Relaxed structures from a DFT study of these cases:
- the reaction O-H* + Hf(NMe2)4 → O-Hf(NMe2)3* + HNMe2 (Hf(NMe2)4 = tetrakis(dimethylamido)hafnium) at a full inhibitor layer of acetic acid (bound by AcOH + OH* → C2H3O2* + H2O; 3.9 per nm²), less one molecule per cell, on amorphous Ta2O5 with 4.7 OH per nm²
- tetrakis(dimethylamido)hafnium adsorbed on a full inhibitor layer of acetic acid (bound by AcOH + OH* → C2H3O2* + H2O; 3.9 per nm²), less one molecule per cell, on amorphous Ta2O5 with 4.7 OH per nm²
- the reaction [C2H3O2]H* + Hf(NMe2)4 → [C2H3O2]Hf(NMe2)3* + HNMe2 (Hf(NMe2)4 = tetrakis(dimethylamido)hafnium) at a full inhibitor layer of acetic acid (bound by AcOH + OH* → C2H3O2* + H2O; 3.9 per nm²) on amorphous Ta2O5 with 4.7 OH per nm²
- the reaction [C2H3O2]H* + Hf(NMe2)4 → [C2H3O2]Hf(NMe2)3* + HNMe2 (Hf(NMe2)4 = tetrakis(dimethylamido)hafnium) at a full inhibitor layer of acetic acid (bound by AcOH + OH* → C2H3O2* + H2O; 3.9 per nm²), less one molecule per cell, on amorphous Ta2O5 with 4.7 OH per nm²
- tetrakis(dimethylamido)hafnium adsorbed on a full inhibitor layer of acetic acid (bound by AcOH + OH* → C2H3O2* + H2O; 3.9 per nm²) on amorphous Ta2O5 with 4.7 OH per nm²

They can include metastable forms and reference structures, such as a clean host or a free molecule. Learned potentials proposed many of the starting structures, and made any amorphous part.

A slab (C16H39HfN3O71Ta24), relaxed in r2SCAN+rVV10 with the first 49 atoms held:
154
Lattice="11.1278 0 0 -0.443 11.4116 0 0 0 30" pbc="T T F"
H 3.724 9.519 6
H 2.882 7.387 6.176
O 2.842 9.295 6.318
O 2.924 6.495 6.567
H 0.595 9.244 6.573
H 1.854 0.684 7.546
O 0.745 9.534 7.479
H 6.773 5.905 7.679
O 9.882 7.999 7.74
O 7.698 6.181 7.752
O 4.599 10.291 7.785
O 2.536 0.328 8.125
O 4.84 5.154 8.054
Ta 2.679 9.712 8.248
Ta 3.183 6.081 8.387
O 7.596 0.341 8.471
O 9.711 10.951 8.577
H 5.228 4.593 8.747
O 1.61 5.16 8.701
O 10.525 2.332 8.774
O 10.202 5.142 8.752
Ta 9.133 6.652 8.841
O 3.209 7.957 8.753
Ta 5.841 0.005 9.033
O 1.934 2.64 8.963
Ta 10.502 9.309 9.037
O 4.866 1.625 9.154
Ta 9.224 1.087 9.33
Ta 0.371 3.85 9.551
O 7.918 2.576 9.663
O 1.227 9.525 9.707
Ta 3.028 1.444 9.814
O 8.508 8.423 9.819
O 3.427 10.754 9.916
O -0.254 7.551 10.129
O 3.652 5.793 10.381
O 8.093 5.995 10.474
O 5.946 4.169 10.618
O 5.814 10.594 10.649
Ta 7.89 4.029 10.814
O 9.86 3.814 10.904
O 9.649 0.663 11.041
O 5.704 8.032 10.97
O 10.435 9.963 11.014
O 1.763 1.004 11.234
O 3.557 2.826 11.165
O 1.224 3.877 11.188
Ta 7.494 7.897 11.373
O 2.809 8.551 11.393
Ta 0.85 8.48 11.545
Ta 4.339 4.613 11.551
Ta 4.322 9.648 11.665
Ta 0.268 0.027 12.194
O 7.659 9.483 12.405
O -0.071 2.028 12.534
O 8.004 3.539 12.575
O 1.163 6.867 12.56
O 3.701 11.15 12.608
Ta 1.967 2.71 12.71
O 1.01 9.974 12.704
O 2.897 4.657 12.912
O 5.388 5.459 12.917
Ta 10.053 3.588 12.964
O 9.97 5.468 12.953
O 10.001 8.272 13.016
O 7.652 6.885 13.08
O 4.869 8.932 13.378
O 1.665 0.898 13.655
O 3.589 2.366 13.689
O 0.776 3.916 13.804
O 9.94 11.051 13.769
Ta 1.791 5.837 14.042
Ta 8.685 9.701 13.971
Ta 3.476 0.52 14.349
Ta 9.689 6.821 14.272
Ta 6.525 5.866 14.359
O 3.024 7.123 14.504
O 9.344 3.079 14.664
O 3.015 10.047 14.878
O 7.528 10.826 14.958
O 5.333 0.743 15.059
O 6.425 4.087 15.135
O 0.195 6.461 15.073
Ta 4.18 8.602 15.139
O 8.363 5.652 15.202
O 8.858 8.347 15.263
O 5.602 7.051 15.367
H 0.954 9.039 15.474
O 2.45 4.787 15.68
H 0.227 0.962 15.768
Ta 8.031 3.511 15.946
Ta 6.612 0 16.146
O 2.81 0.968 16.125
H 0.624 2.632 16.107
O 5.382 9.682 16.203
H 4.366 3.335 16.323
O 7.547 1.825 16.434
C 0.864 9.179 16.549
C 0.56 1.637 16.557
H 1.065 10.233 16.752
C 2.866 4.759 16.889
O 3.073 8.223 16.898
H -0.133 8.934 16.903
C 1.913 1.249 17.076
C 4.033 3.88 17.202
O 9.651 4.093 17.237
C 1.869 8.377 17.31
H 10.975 1.665 17.378
H 4.837 4.515 17.584
O 7.609 4.564 17.76
O 2.309 5.433 17.778
H 3.769 3.183 18.001
C 8.857 4.721 18.01
O 7.313 10.843 17.968
O 5.806 0.391 18.069
O 2.205 1.208 18.247
H 6.119 6.612 18.388
O 1.506 7.886 18.404
H 9.342 6.64 18.649
H 4.962 7.896 18.748
C 6.356 11.266 18.681
C 9.34 5.629 19.071
C 5.511 7.054 19.189
H 1.865 3.592 19.333
H 10.36 5.385 19.366
H 5.91 4.435 19.738
Hf 2.632 6.537 19.664
N 4.6 6.097 19.787
H 8.655 5.626 19.917
H 6.204 7.473 19.938
H 0.338 3.487 20.207
C 6.336 11.115 20.157
C 1.396 3.783 20.296
C 5.28 5.001 20.438
H 5.825 10.175 20.385
H 7.349 11.064 20.55
H 6.208 0.51 20.613
H 0.635 8.644 20.575
N 1.533 5.172 20.705
H 4.556 4.313 20.878
H 1.718 10 20.899
H 1.852 3.103 21.029
N 2.618 8.08 21.016
H 5.934 5.363 21.248
C 1.48 8.965 21.186
H 4.559 7.836 21.77
H 3.968 9.516 21.785
H -0.184 5.141 21.941
C 3.679 8.461 21.922
C 0.89 5.381 21.988
H 1.148 8.986 22.235
H 0.999 6.414 22.313
H 1.324 4.731 22.762
H 3.369 8.359 22.974

A slab (C16H44HfN4O70Ta24), relaxed in r2SCAN+rVV10 with the first 49 atoms held:
159
Lattice="11.1278 0 0 -0.443 11.4116 0 0 0 30" pbc="T T F"
H 3.724 9.519 6
H 2.882 7.387 6.176
O 2.842 9.295 6.318
O 2.924 6.495 6.567
H 0.595 9.244 6.573
H 1.854 0.684 7.546
O 0.745 9.534 7.479
H 6.773 5.905 7.679
O 9.882 7.999 7.74
O 7.698 6.181 7.752
O 4.599 10.291 7.785
O 2.536 0.328 8.125
O 4.84 5.154 8.054
Ta 2.679 9.712 8.248
Ta 3.183 6.081 8.387
O 7.596 0.341 8.471
O 9.711 10.951 8.577
H 5.228 4.593 8.747
O 1.61 5.16 8.701
O 10.525 2.332 8.774
O 10.202 5.142 8.752
Ta 9.133 6.652 8.841
O 3.209 7.957 8.753
Ta 5.841 0.005 9.033
O 1.934 2.64 8.963
Ta 10.502 9.309 9.037
O 4.866 1.625 9.154
Ta 9.224 1.087 9.33
Ta 0.371 3.85 9.551
O 7.918 2.576 9.663
O 1.227 9.525 9.707
Ta 3.028 1.444 9.814
O 8.508 8.423 9.819
O 3.427 10.754 9.916
O -0.254 7.551 10.129
O 3.652 5.793 10.381
O 8.093 5.995 10.474
O 5.946 4.169 10.618
O 5.814 10.594 10.649
Ta 7.89 4.029 10.814
O 9.86 3.814 10.904
O 9.649 0.663 11.041
O 5.704 8.032 10.97
O 10.435 9.963 11.014
O 1.763 1.004 11.234
O 3.557 2.826 11.165
O 1.224 3.877 11.188
Ta 7.494 7.897 11.373
O 2.809 8.551 11.393
Ta 4.332 4.619 11.557
Ta 0.786 8.436 11.564
Ta 4.368 9.518 11.566
Ta 0.236 0.009 12.22
O 1.289 6.777 12.467
O 7.712 9.404 12.461
O 3.801 11.15 12.508
O -0.061 2.032 12.552
O 7.989 3.472 12.559
Ta 1.929 2.729 12.718
O 1.008 9.991 12.704
O 10.249 8.056 12.766
O 2.91 4.617 12.949
O 5.356 5.58 12.863
Ta 10.004 3.576 12.995
O 9.898 5.419 12.99
O 7.671 6.836 13.019
O 4.86 8.941 13.357
O 3.56 2.294 13.657
O 9.725 11.105 13.694
O 1.621 0.887 13.751
O 0.751 3.936 13.82
Ta 1.755 5.852 14.041
Ta 3.5 0.387 14.064
Ta 9.628 6.968 14.128
Ta 8.217 10.159 14.169
Ta 6.495 5.91 14.337
O 6.737 11.321 14.279
O 2.957 7.198 14.539
O 9.287 3.13 14.726
O 6.315 4.112 14.973
O 0.135 6.55 14.951
O 8.656 8.472 14.955
O 2.885 10.045 14.958
Ta 4.126 8.644 15.084
O 8.282 5.673 15.2
O 4.902 0.764 15.296
O 5.556 7.066 15.408
O 2.454 4.905 15.703
Ta 7.897 3.615 15.901
H 4.198 3.115 16.038
Ta 6.494 0.105 16.134
O 5.375 9.728 16.117
O 8.069 10.739 16.145
H 1.368 2.014 16.185
O 7.321 1.939 16.396
H 0.202 3.319 16.442
H 10.805 1.628 16.489
C 0.485 2.32 16.779
C 2.7 4.42 16.86
H 8.358 10.212 16.896
C 3.806 3.434 16.999
O 3.396 8.123 17.046
H 5.264 6.776 17.13
H -0.006 6.17 17.519
H 3.44 2.585 17.581
H 4.608 3.892 17.584
O 9.02 4.094 17.625
O 6.939 4.678 17.572
O 5.176 0.622 17.863
O 2.041 4.781 17.855
O 4.876 6.783 18.045
H 1.966 0.56 18.121
C 3.801 7.528 18.058
N 0.743 2.294 18.191
C 8.02 4.633 18.234
O 6.655 11.113 18.194
H 0.248 0.247 18.428
H 0.373 7.661 18.386
C -0.164 6.698 18.459
H 9.892 6.959 18.526
C 1.069 0.956 18.631
C 6.012 0.155 18.687
H 9.63 1.758 19.326
H 2.285 6.837 19.344
C 3.079 7.611 19.341
H 2.593 8.581 19.423
Hf 0.854 3.864 19.531
C 8.113 5.152 19.613
N 0.279 5.908 19.586
H 7.854 6.212 19.599
H 1.262 0.934 19.708
H 3.68 4.939 19.837
H 9.111 4.99 20.017
C 5.766 0.146 20.152
H 7.355 4.651 20.22
H 3.745 7.419 20.179
H 4.698 0.163 20.356
C 9.523 2.041 20.374
H 8.495 2.419 20.522
H 4.52 3.544 20.516
H 6.213 1.048 20.578
H 5.807 10.699 20.614
N 10.511 3.028 20.743
C 3.691 4.255 20.686
N 2.427 3.564 20.82
C 0.059 6.619 20.825
H 0.522 7.621 20.804
H 9.602 1.129 20.99
H 10.118 6.783 21.051
H 3.946 4.832 21.59
H 3.298 1.853 21.706
H 0.494 6.08 21.67
C 2.493 2.587 21.882
H 1.552 2.043 21.966
C 10.31 3.435 22.117
H 9.347 3.954 22.268
H -0.024 4.106 22.452
H 10.307 2.568 22.797
H 2.704 3.055 22.857

A slab (C16H44HfN4O70Ta24), relaxed in r2SCAN+rVV10 with the first 49 atoms held:
159
Lattice="11.1278 0 0 -0.443 11.4116 0 0 0 30" pbc="T T F"
H 3.724 9.519 6
H 2.882 7.387 6.176
O 2.842 9.295 6.318
O 2.924 6.495 6.567
H 0.595 9.244 6.573
H 1.854 0.684 7.546
O 0.745 9.534 7.479
H 6.773 5.905 7.679
O 9.882 7.999 7.74
O 7.698 6.181 7.752
O 4.599 10.291 7.785
O 2.536 0.328 8.125
O 4.84 5.154 8.054
Ta 2.679 9.712 8.248
Ta 3.183 6.081 8.387
O 7.596 0.341 8.471
O 9.711 10.951 8.577
H 5.228 4.593 8.747
O 1.61 5.16 8.701
O 10.525 2.332 8.774
O 10.202 5.142 8.752
Ta 9.133 6.652 8.841
O 3.209 7.957 8.753
Ta 5.841 0.005 9.033
O 1.934 2.64 8.963
Ta 10.502 9.309 9.037
O 4.866 1.625 9.154
Ta 9.224 1.087 9.33
Ta 0.371 3.85 9.551
O 7.918 2.576 9.663
O 1.227 9.525 9.707
Ta 3.028 1.444 9.814
O 8.508 8.423 9.819
O 3.427 10.754 9.916
O -0.254 7.551 10.129
O 3.652 5.793 10.381
O 8.093 5.995 10.474
O 5.946 4.169 10.618
O 5.814 10.594 10.649
Ta 7.89 4.029 10.814
O 9.86 3.814 10.904
O 9.649 0.663 11.041
O 5.704 8.032 10.97
O 10.435 9.963 11.014
O 1.763 1.004 11.234
O 3.557 2.826 11.165
O 1.224 3.877 11.188
Ta 7.494 7.897 11.373
O 2.809 8.551 11.393
Ta 4.333 4.614 11.559
Ta 0.787 8.441 11.558
Ta 4.367 9.522 11.563
Ta 0.236 0.01 12.221
O 1.282 6.771 12.457
O 7.703 9.404 12.466
O 3.815 11.179 12.475
O -0.052 2.029 12.552
O 7.987 3.501 12.567
Ta 1.936 2.731 12.726
O 10.243 8.055 12.747
O 1.001 9.991 12.708
O 5.382 5.526 12.878
Ta 10.013 3.571 12.994
O 2.915 4.619 12.968
O 9.94 5.415 13.007
O 7.684 6.83 13.009
O 4.843 8.975 13.35
O 3.569 2.305 13.652
O 9.72 11.106 13.697
O 1.634 0.888 13.761
O 0.764 3.928 13.834
Ta 3.518 0.383 14.043
Ta 1.742 5.862 14.026
Ta 9.637 6.975 14.123
Ta 8.208 10.161 14.168
Ta 6.515 5.911 14.343
O 6.729 11.322 14.288
O 3.012 7.142 14.479
O 9.292 3.063 14.697
O 2.902 10.042 14.887
O 0.153 6.624 14.957
O 8.67 8.476 14.951
O 6.313 4.152 15.097
Ta 4.154 8.616 15.092
O 8.312 5.662 15.185
O 4.895 0.771 15.304
O 5.594 7.138 15.319
O 2.309 4.98 15.832
H 4.08 3.171 15.89
Ta 7.94 3.59 15.901
Ta 6.482 0.105 16.145
O 5.341 9.73 16.139
O 8.04 10.694 16.155
O 7.343 1.921 16.4
H 0.876 9.86 16.461
C 3.837 3.493 16.898
C 2.894 4.644 16.9
O 3.106 8.166 16.89
H 8.279 10.118 16.887
O 9.421 4.051 17.344
H 4.749 3.76 17.439
C 2.005 8.385 17.44
C 1.354 9.72 17.435
H 3.374 2.676 17.459
H 2.106 10.502 17.537
H 4.988 6.352 17.749
H 0.973 2.694 17.849
O 7.355 4.518 17.773
O 5.157 0.595 17.868
O 2.678 5.258 17.989
H 1.888 6.553 17.968
O 1.376 7.443 18.055
C 8.569 4.56 18.153
H 0.606 9.784 18.221
O 6.654 11.132 18.202
H 5.077 7.91 18.582
C 6.003 0.146 18.697
C 5.265 6.828 18.688
H 0.522 4.132 18.769
H 6.355 6.714 18.802
H 2.619 1.108 18.896
C 0.861 3.1 18.873
H 0.038 2.525 19.334
H 9.824 5.835 19.272
C 8.99 5.151 19.441
N 2.07 3.016 19.657
N 4.549 6.261 19.801
C 2.426 1.632 19.85
H 8.159 5.655 19.927
H 9.37 4.352 20.082
C 5.743 0.114 20.158
Hf 3.143 4.751 20.186
H 4.389 10.954 20.348
H 1.62 1.072 20.358
H 5.557 1.132 20.505
H 3.327 1.552 20.455
H 6.138 11.086 20.691
H 6.205 4.337 20.804
H 2.377 7.661 20.843
C 4.978 6.911 21.025
H 4.778 7.996 21
N 1.642 5.723 21.184
H 6.06 6.794 21.202
H 0.637 7.578 21.152
C 1.613 7.151 21.431
N 4.338 3.75 21.539
H 6.234 2.825 21.734
C 5.774 3.825 21.666
H 0.558 3.997 21.682
H 10.75 5.507 21.764
C 0.609 5.055 21.949
H 4.461 6.503 21.901
H 2.673 2.954 22.544
H 1.778 7.393 22.493
C 3.758 3.025 22.649
H 6.085 4.365 22.577
H 4.149 1.995 22.719
H 0.786 5.127 23.034
H 3.973 3.511 23.615

A slab (C16H44HfN4O70Ta24), relaxed in r2SCAN+rVV10 with the first 49 atoms held:
159
Lattice="11.1278 0 0 -0.443 11.4116 0 0 0 30" pbc="T T F"
H 3.724 9.519 6
H 2.882 7.387 6.176
O 2.842 9.295 6.318
O 2.924 6.495 6.567
H 0.595 9.244 6.573
H 1.854 0.684 7.546
O 0.745 9.534 7.479
H 6.773 5.905 7.679
O 9.882 7.999 7.74
O 7.698 6.181 7.752
O 4.599 10.291 7.785
O 2.536 0.328 8.125
O 4.84 5.154 8.054
Ta 2.679 9.712 8.248
Ta 3.183 6.081 8.387
O 7.596 0.341 8.471
O 9.711 10.951 8.577
H 5.228 4.593 8.747
O 1.61 5.16 8.701
O 10.525 2.332 8.774
O 10.202 5.142 8.752
Ta 9.133 6.652 8.841
O 3.209 7.957 8.753
Ta 5.841 0.005 9.033
O 1.934 2.64 8.963
Ta 10.502 9.309 9.037
O 4.866 1.625 9.154
Ta 9.224 1.087 9.33
Ta 0.371 3.85 9.551
O 7.918 2.576 9.663
O 1.227 9.525 9.707
Ta 3.028 1.444 9.814
O 8.508 8.423 9.819
O 3.427 10.754 9.916
O -0.254 7.551 10.129
O 3.652 5.793 10.381
O 8.093 5.995 10.474
O 5.946 4.169 10.618
O 5.814 10.594 10.649
Ta 7.89 4.029 10.814
O 9.86 3.814 10.904
O 9.649 0.663 11.041
O 5.704 8.032 10.97
O 10.435 9.963 11.014
O 1.763 1.004 11.234
O 3.557 2.826 11.165
O 1.224 3.877 11.188
Ta 7.494 7.897 11.373
O 2.809 8.551 11.393
Ta 0.804 8.457 11.536
Ta 4.334 4.61 11.554
Ta 4.381 9.508 11.578
Ta 0.212 0.008 12.228
O 1.282 6.745 12.392
O -0.049 2.026 12.533
O 7.709 9.359 12.486
O 3.77 11.143 12.51
O 7.993 3.532 12.577
Ta 1.943 2.709 12.716
O 10.289 8.064 12.738
O 1.019 10.011 12.698
O 5.39 5.503 12.883
Ta 10.034 3.578 12.977
O 2.931 4.582 12.985
O 9.997 5.417 12.98
O 7.725 6.787 12.993
O 4.838 8.955 13.342
O 3.544 2.223 13.64
O 9.714 11.094 13.713
O 1.571 0.868 13.8
O 0.782 3.903 13.848
Ta 1.742 5.879 13.963
O 6.604 11.296 14.037
Ta 3.421 0.297 14.065
Ta 9.658 6.983 14.088
Ta 8.192 10.178 14.237
Ta 6.547 5.891 14.322
O 3.045 7.107 14.387
O 9.32 3.043 14.674
O 0.173 6.63 14.938
O 8.686 8.454 14.922
O 2.868 9.97 14.965
Ta 4.179 8.568 15.117
O 6.328 4.17 15.159
O 8.365 5.62 15.168
O 5.672 7.146 15.285
O 4.761 0.762 15.384
Ta 6.509 0.139 15.859
Ta 7.994 3.612 15.884
O 2.246 5.116 15.914
O 5.36 9.764 16.046
H 1.411 2.597 16.116
O 7.907 10.737 16.055
O 7.35 1.934 16.286
H 3.164 2.625 16.316
H -0.095 9.287 16.571
H 0.503 0.237 16.656
C 2.216 2.904 16.788
C 2.183 4.386 16.913
O 3.45 7.862 16.891
O 9.672 3.882 17.263
H 9.115 10.629 17.297
H 9.796 8.448 17.516
H 2.456 10.228 17.51
C 10.565 9.221 17.56
C 0.134 0.243 17.689
H 10.709 1.172 17.845
H 2.123 2.422 17.757
O 7.681 4.538 17.807
C 2.795 8.183 17.946
N 9.929 10.503 17.928
O 6.047 0.27 17.951
C 8.928 4.51 18.081
O 2.118 4.862 18.113
H 2.162 5.904 18.166
H 0.185 8.945 18.3
H 7.36 8.996 18.308
C 2.829 9.628 18.344
H 0.985 0.202 18.372
H 3.866 9.94 18.484
O 2.17 7.342 18.611
O 8.048 0.221 18.881
C 6.794 0.309 18.967
H 9.633 6.27 18.953
H 7.233 7.413 19.084
C 7.081 8.491 19.24
H 2.242 9.807 19.241
C 9.488 5.227 19.251
H 5.998 8.645 19.371
H 10.458 4.82 19.528
H 9.387 2.164 19.832
Hf 9.099 10.534 20.043
H 8.788 5.212 20.085
H 5.175 0.923 20.228
C 6.134 0.418 20.31
N 7.845 8.985 20.377
H 0.821 7.995 20.598
H 10.2 7.723 20.658
H 5.519 10.812 20.676
C 9.421 2.085 20.922
H 6.793 0.911 21.022
N -0.366 9.724 20.962
C -0.11 8.298 21.095
H 1.678 10.22 21.249
N 9.507 0.704 21.341
H 8.519 2.586 21.314
H 10.286 2.669 21.275
H 0.97 0.132 21.521
H 7.708 7.21 21.512
C 7.527 8.292 21.602
C 0.679 10.469 21.636
H 6.471 8.416 21.884
H -0.026 8.011 22.155
H 8.144 8.665 22.423
H 0.702 10.242 22.714
C 9.579 0.59 22.78
H 9.258 10.957 23.076
H 10.43 1.154 23.194
H 8.67 0.977 23.267

A slab (C16H44HfN4O70Ta24), relaxed in r2SCAN+rVV10 with the first 49 atoms held:
159
Lattice="11.1278 0 0 -0.443 11.4116 0 0 0 30" pbc="T T F"
H 3.724 9.519 6
H 2.882 7.387 6.176
O 2.842 9.295 6.318
O 2.924 6.495 6.567
H 0.595 9.244 6.573
H 1.854 0.684 7.546
O 0.745 9.534 7.479
H 6.773 5.905 7.679
O 9.882 7.999 7.74
O 7.698 6.181 7.752
O 4.599 10.291 7.785
O 2.536 0.328 8.125
O 4.84 5.154 8.054
Ta 2.679 9.712 8.248
Ta 3.183 6.081 8.387
O 7.596 0.341 8.471
O 9.711 10.951 8.577
H 5.228 4.593 8.747
O 1.61 5.16 8.701
O 10.525 2.332 8.774
O 10.202 5.142 8.752
Ta 9.133 6.652 8.841
O 3.209 7.957 8.753
Ta 5.841 0.005 9.033
O 1.934 2.64 8.963
Ta 10.502 9.309 9.037
O 4.866 1.625 9.154
Ta 9.224 1.087 9.33
Ta 0.371 3.85 9.551
O 7.918 2.576 9.663
O 1.227 9.525 9.707
Ta 3.028 1.444 9.814
O 8.508 8.423 9.819
O 3.427 10.754 9.916
O -0.254 7.551 10.129
O 3.652 5.793 10.381
O 8.093 5.995 10.474
O 5.946 4.169 10.618
O 5.814 10.594 10.649
Ta 7.89 4.029 10.814
O 9.86 3.814 10.904
O 9.649 0.663 11.041
O 5.704 8.032 10.97
O 10.435 9.963 11.014
O 1.763 1.004 11.234
O 3.557 2.826 11.165
O 1.224 3.877 11.188
Ta 7.494 7.897 11.373
O 2.809 8.551 11.393
Ta 4.332 4.617 11.555
Ta 0.786 8.44 11.558
Ta 4.367 9.522 11.566
Ta 0.235 0.01 12.223
O 1.276 6.769 12.435
O 7.707 9.402 12.462
O 3.798 11.152 12.514
O -0.061 2.034 12.554
O 7.994 3.474 12.562
Ta 1.93 2.729 12.719
O 1.002 9.99 12.709
O 10.24 8.055 12.759
O 2.912 4.618 12.949
O 5.361 5.573 12.856
Ta 10.004 3.575 13.003
O 9.905 5.416 12.993
O 7.672 6.829 13.018
O 4.869 8.95 13.354
O 1.622 0.889 13.747
O 3.559 2.297 13.663
O 9.717 11.107 13.693
O 0.762 3.934 13.832
Ta 1.752 5.864 14.017
Ta 3.499 0.391 14.072
Ta 9.627 6.971 14.124
Ta 8.21 10.159 14.17
Ta 6.501 5.891 14.33
O 6.729 11.318 14.286
O 2.957 7.211 14.492
O 9.304 3.131 14.741
O 0.144 6.567 14.934
O 6.328 4.081 14.951
O 8.655 8.471 14.952
O 2.886 10.043 14.957
Ta 4.128 8.642 15.074
O 8.28 5.665 15.205
O 4.895 0.766 15.315
O 5.555 7.052 15.389
O 2.501 4.978 15.714
Ta 7.895 3.601 15.904
Ta 6.487 0.097 16.144
H 0.419 2.458 16.074
O 5.364 9.721 16.12
O 8.056 10.72 16.147
H 10.663 0.944 16.262
H 4.018 3.082 16.332
O 7.34 1.92 16.402
H 1.283 0.956 16.47
C 0.365 1.546 16.665
C 2.261 4.234 16.732
H 8.352 10.193 16.897
H 5.191 6.632 17.009
O 3.382 8.073 17.025
C 3.361 3.321 17.167
O 1.177 4.314 17.335
H -0.137 6.246 17.341
O 6.865 4.632 17.528
H 2.951 2.421 17.622
O 8.956 4.11 17.683
O 5.187 0.63 17.887
H 3.954 3.836 17.929
O 4.757 6.547 17.903
C 3.708 7.319 17.956
N 0.204 1.817 18.074
C 7.91 4.63 18.242
O 6.646 11.072 18.196
C 10.802 6.658 18.329
H 10.247 0.026 18.439
H 9.758 7.023 18.354
H 0.294 7.565 18.438
H 0.435 11.278 18.553
C 6.012 0.123 18.7
C 0.035 0.55 18.762
H 2.16 6.434 19.088
H 8.709 1.971 19.194
Hf 0.275 3.57 19.23
C 2.918 7.229 19.201
N -0.064 5.679 19.358
H 2.392 8.164 19.375
H 8.186 6.249 19.521
C 7.909 5.195 19.602
H 2.299 1.353 19.744
H -0.026 0.685 19.843
H 6.9 5.138 20.007
H 3.558 6.963 20.039
H 3.772 2.267 20.079
C 5.76 0.068 20.163
H 8.655 4.696 20.222
C 8.808 2.098 20.275
N 1.979 3.346 20.342
C 2.73 2.11 20.399
H 4.258 11.324 20.357
H 6.038 1.032 20.595
N 9.988 2.859 20.607
H 5.928 10.708 20.627
H 8.835 1.088 20.718
H 7.882 2.573 20.653
C 10.87 6.269 20.662
H 9.887 6.76 20.767
H 3.639 4.533 20.891
H 0.489 7.054 20.882
C 2.6 4.328 21.201
H 2.055 5.271 21.187
H 2.763 1.702 21.424
H -0.188 5.523 21.46
C 10.148 2.924 22.043
H 2.647 3.981 22.246
H -0.038 3.408 22.311
H 10.157 1.918 22.495
H 9.331 3.481 22.535

A slab (C8H20O70Ta24), relaxed in r2SCAN+rVV10 with the first 49 atoms held:
122
Lattice="11.1278 0 0 -0.443 11.4116 0 0 0 27.5" pbc="T T F"
H 3.724 9.519 6
H 2.882 7.387 6.176
O 2.842 9.295 6.318
O 2.924 6.495 6.567
H 0.595 9.244 6.573
H 1.854 0.684 7.546
O 0.745 9.534 7.479
H 6.773 5.905 7.679
O 9.882 7.999 7.74
O 7.698 6.181 7.752
O 4.599 10.291 7.785
O 2.536 0.328 8.125
O 4.84 5.154 8.054
Ta 2.679 9.712 8.248
Ta 3.183 6.081 8.387
O 7.596 0.341 8.471
O 9.711 10.951 8.577
H 5.228 4.593 8.747
O 1.61 5.16 8.701
O 10.525 2.332 8.774
O 10.202 5.142 8.752
Ta 9.133 6.652 8.841
O 3.209 7.957 8.753
Ta 5.841 0.005 9.033
O 1.934 2.64 8.963
Ta 10.502 9.309 9.037
O 4.866 1.625 9.154
Ta 9.224 1.087 9.33
Ta 0.371 3.85 9.551
O 7.918 2.576 9.663
O 1.227 9.525 9.707
Ta 3.028 1.444 9.814
O 8.508 8.423 9.819
O 3.427 10.754 9.916
O -0.254 7.551 10.129
O 3.652 5.793 10.381
O 8.093 5.995 10.474
O 5.946 4.169 10.618
O 5.814 10.594 10.649
Ta 7.89 4.029 10.814
O 9.86 3.814 10.904
O 9.649 0.663 11.041
O 5.704 8.032 10.97
O 10.435 9.963 11.014
O 1.763 1.004 11.234
O 3.557 2.826 11.165
O 1.224 3.877 11.188
Ta 7.494 7.897 11.373
O 2.809 8.551 11.393
Ta 4.328 4.612 11.561
Ta 0.784 8.418 11.572
Ta 4.362 9.524 11.555
Ta 0.242 0 12.214
O -0.05 2.025 12.547
O 1.287 6.792 12.495
O 7.7 9.408 12.462
O 3.784 11.158 12.499
O 7.976 3.498 12.562
Ta 1.931 2.731 12.725
O 10.22 8.057 12.734
O 1.006 9.984 12.71
O 5.373 5.506 12.901
Ta 10.01 3.566 12.982
O 2.906 4.62 12.965
O 9.92 5.411 12.995
O 7.668 6.829 13.012
O 4.868 8.984 13.349
O 3.565 2.29 13.658
O 9.724 11.098 13.689
O 1.627 0.884 13.766
O 0.747 3.928 13.82
Ta 3.497 0.38 14.063
Ta 1.75 5.838 14.089
Ta 9.632 6.969 14.112
Ta 8.218 10.155 14.163
O 6.731 11.327 14.28
Ta 6.509 5.908 14.354
O 2.992 7.201 14.518
O 9.26 3.038 14.668
O 0.132 6.604 14.949
O 8.664 8.477 14.953
O 2.921 10.05 14.98
Ta 4.15 8.616 15.063
O 6.317 4.174 15.173
O 8.323 5.654 15.176
O 4.913 0.785 15.298
O 5.621 7.158 15.329
O 2.298 4.98 15.774
Ta 7.978 3.615 15.913
Ta 6.51 0.163 16.114
O 8.076 10.751 16.134
O 5.394 9.743 16.177
H 3.902 3.131 16.315
O 7.361 1.95 16.439
H 8.367 10.232 16.888
C 2.5 4.619 17.024
O 3.44 8.022 17.039
C 3.682 3.708 17.212
O 9.655 4.006 17.184
H 4.56 4.331 17.415
H 5.417 9.037 17.545
O 7.673 4.613 17.804
O 5.184 0.662 17.88
O 1.806 5.015 17.943
C 8.935 4.633 18.023
H 3.526 3.055 18.067
C 3.937 8.068 18.18
O 6.671 11.156 18.188
O 5.1 8.597 18.417
C 6.045 0.227 18.691
H 9.456 6.449 18.908
C 9.537 5.385 19.146
H 2.753 6.569 19.085
H 10.588 5.126 19.247
C 3.195 7.532 19.347
H 2.366 8.215 19.552
H 8.975 5.211 20.063
C 5.854 0.288 20.165
H 3.835 7.468 20.223
H 4.795 0.335 20.407
H 6.334 1.198 20.534
H 5.889 10.846 20.641
